Relaxed structures: Fm-3m Al(100) on I4/m Ti4O5(001)

5 cells of Al(100) on 1 of Ti4O5(001), with [031] along [100]; the film is strained by +4.8% and +4.8% in the plane and −4.4% along its normal. The learned potential PET-MAD placed the film on the substrate, for up to three pairs of terminations. DFT then relaxed up to 6 Å on each side of the interface, with the rest of the substrate held and the rest of the film rigid, and the same atoms of each slab alone.

The interface (Al30O30Ti24), relaxed in r2SCAN+rVV10:
84
Lattice="6.5905 0 0 0 6.5905 0 0 0 35.84" pbc="T T F"
O 2.063 0.709 6.856
O 5.966 2.101 6.865
O 3.282 3.294 6.854
O 0.589 4.484 6.855
O 4.505 5.875 6.858
Ti 4.095 1.274 7.121
Ti 1.371 2.575 7.099
Ti 5.195 4.013 7.1
Ti 2.463 5.297 7.125
Ti 1.893 0.565 8.94
Ti 5.801 1.863 8.95
Ti 0.771 4.711 8.939
Ti 4.679 6.03 8.94
O 1.233 2.61 9.03
O 5.336 3.976 9.029
O 6.583 6.585 9.026
O 3.805 1.363 9.105
O 2.761 5.234 9.112
O 2.053 0.638 11.08
Ti 4.03 1.425 11.11
O 6.002 2.01 11.067
Ti 1.41 2.635 11.119
O 3.292 3.291 11.138
Ti 5.17 3.954 11.12
O 0.579 4.576 11.066
Ti 2.553 5.154 11.121
O 4.529 5.95 11.08
O 3.877 1.258 13.131
O 1.252 2.688 13.133
O 5.332 3.892 13.136
O 2.707 5.319 13.136
Ti 1.853 0.694 13.175
Ti 5.861 1.857 13.166
Ti 0.724 4.725 13.163
Ti 4.731 5.885 13.173
O 6.586 6.586 13.164
O 2.065 0.625 15.248
Ti 4.022 1.398 15.166
O 5.958 2.061 15.248
Ti 1.4 2.563 15.167
O 3.289 3.29 15.171
Ti 5.178 4.013 15.169
O 0.628 4.517 15.244
Ti 2.563 5.186 15.168
O 4.519 5.955 15.247
O 4.001 1.2 17.128
O 1.203 2.582 17.124
O 5.383 3.997 17.123
O 2.584 5.379 17.129
O 6.588 6.585 17.294
Ti 1.95 0.69 17.658
Ti 5.894 1.943 17.652
Ti 0.691 4.635 17.652
Ti 4.636 5.89 17.657
Al 3.95 1.286 19.749
Al 2.633 5.293 19.749
Al 6.587 6.585 19.674
Al 1.287 2.63 19.751
Al 5.295 3.949 19.751
Al 1.968 0.632 21.738
Al 5.947 1.967 21.738
Al 3.291 3.289 21.711
Al 0.634 4.612 21.738
Al 4.612 5.947 21.738
Al 3.946 1.316 23.676
Al 1.318 2.633 23.676
Al 5.263 3.945 23.676
Al 2.635 5.262 23.677
Al 6.585 6.584 23.683
Al 1.972 0.653 25.622
Al 5.926 1.971 25.622
Al 3.29 3.289 25.622
Al 0.654 4.607 25.622
Al 4.608 5.925 25.622
Al 3.948 1.315 27.549
Al 1.312 2.633 27.549
Al 5.266 3.951 27.549
Al 2.63 5.269 27.549
Al 6.584 6.587 27.549
Al 1.969 0.656 29.495
Al 5.923 1.974 29.495
Al 3.287 3.292 29.495
Al 0.65 4.61 29.495
Al 4.605 5.928 29.495

The strained slab of Fm-3m Al(100) alone (Al30), relaxed in r2SCAN+rVV10:
30
Lattice="6.5905 0 0 0 6.5905 0 0 0 23.04" pbc="T T F"
Al 0.029 0.009 6.676
Al 3.983 1.327 6.676
Al 1.347 2.645 6.676
Al 5.301 3.963 6.676
Al 2.665 5.282 6.676
Al 2.008 0.669 8.625
Al 5.963 1.987 8.625
Al 3.327 3.305 8.625
Al 0.69 4.623 8.625
Al 4.645 5.941 8.625
Al 0.03 0.01 10.55
Al 3.985 1.328 10.55
Al 1.349 2.646 10.55
Al 5.303 3.965 10.55
Al 2.667 5.283 10.55
Al 2.007 0.671 12.491
Al 5.961 1.99 12.491
Al 3.325 3.308 12.491
Al 0.689 4.626 12.491
Al 4.643 5.944 12.491
Al 0.029 0.015 14.418
Al 3.983 1.333 14.418
Al 1.347 2.651 14.418
Al 5.301 3.969 14.418
Al 2.665 5.287 14.418
Al 2.004 0.675 16.364
Al 5.958 1.993 16.364
Al 3.322 3.311 16.364
Al 0.686 4.629 16.364
Al 4.64 5.947 16.364
